Relaxed structures from a DFT study of atomic Cl adsorbed on Si(100)-(2×1), with one OH and one H on each dimer, and every OH on the same side of the row

They can include metastable forms and reference structures, such as a clean host or a free molecule. Learned potentials proposed many of the starting structures, and made any amorphous part.

A slab (ClH24O4Si56, net moment 1 μB), relaxed in r2SCAN+rVV10 with the first 32 atoms held:
85
Lattice="10.8715 0 0 0 10.8715 0 0 0 28" pbc="T T F"
H 0.806 0.806 5.006
H 6.239 0.804 5
H 1.912 1.912 5.006
H 7.35 1.914 5
H 3.524 3.524 5.006
H 8.957 3.522 5
H 4.63 4.63 5.006
H 10.068 4.632 5
H 0.804 6.239 5
H 6.242 6.242 5.006
H 7.348 7.348 5.006
H 1.914 7.35 5
H 3.522 8.957 5
H 8.959 8.959 5.006
H 4.632 10.068 5
H 10.066 10.066 5.006
Si 0 0 5.928
Si 5.436 0 5.928
Si 2.718 2.718 5.928
Si 8.154 2.718 5.928
Si 0 5.436 5.928
Si 5.436 5.436 5.928
Si 2.718 8.154 5.928
Si 8.154 8.154 5.928
Si 4.077 1.359 7.287
Si 9.513 1.359 7.287
Si 1.359 4.077 7.287
Si 6.795 4.077 7.287
Si 4.077 6.795 7.287
Si 9.513 6.795 7.287
Si 1.359 9.513 7.287
Si 6.795 9.513 7.287
Si 8.129 0.026 8.646
Si 0.001 2.734 8.642
Si 5.456 2.7 8.646
Si 8.164 5.42 8.639
Si 0.023 8.134 8.643
Si 5.419 8.154 8.642
Si 2.732 10.859 8.64
Si 2.694 5.46 8.65
Si 4.076 4.08 9.934
Si 9.513 9.515 9.919
Si 1.383 1.373 9.957
Si 9.529 4.09 10.033
Si 6.775 6.766 9.956
Si 4.063 9.495 10.036
Si 6.791 1.366 10.082
Si 1.358 6.8 10.086
Si 8.159 8.138 11.232
Si 0.007 10.87 11.244
Si 2.76 2.733 11.3
Si 5.41 5.401 11.31
Si 8.189 2.75 11.429
Si 5.404 10.839 11.424
Si 10.85 5.444 11.463
Si 2.712 8.175 11.474
Si 9.569 1.304 12.697
Si 4.028 1.363 12.745
Si 1.377 4.002 12.719
Si 6.79 4.13 12.741
Si 9.442 6.878 12.742
Si 6.843 9.439 12.672
Si 1.277 9.588 12.747
Si 4.137 6.769 12.751
Si 5.687 2.472 13.925
Si 10.312 8.714 13.937
Si 8.594 10.401 13.896
Si 2.207 0.5 13.967
Si 0.473 2.197 13.958
Si 2.806 5.312 14.025
Si 7.657 5.951 13.96
Si 5.95 7.678 13.965
O 3.67 4.275 14.986
Cl 1.661 6.444 15.349
H 2.559 0.132 15.371
H 5.671 2.509 15.412
H 8.027 5.594 15.364
H 10.579 8.443 15.376
O 8.054 10.745 15.437
O 10.782 2.556 15.484
O 5.505 8.127 15.499
H 4.238 4.675 15.653
H 8.6 0.481 15.947
H 6.043 8.817 15.901
H 0.473 3.111 16.03
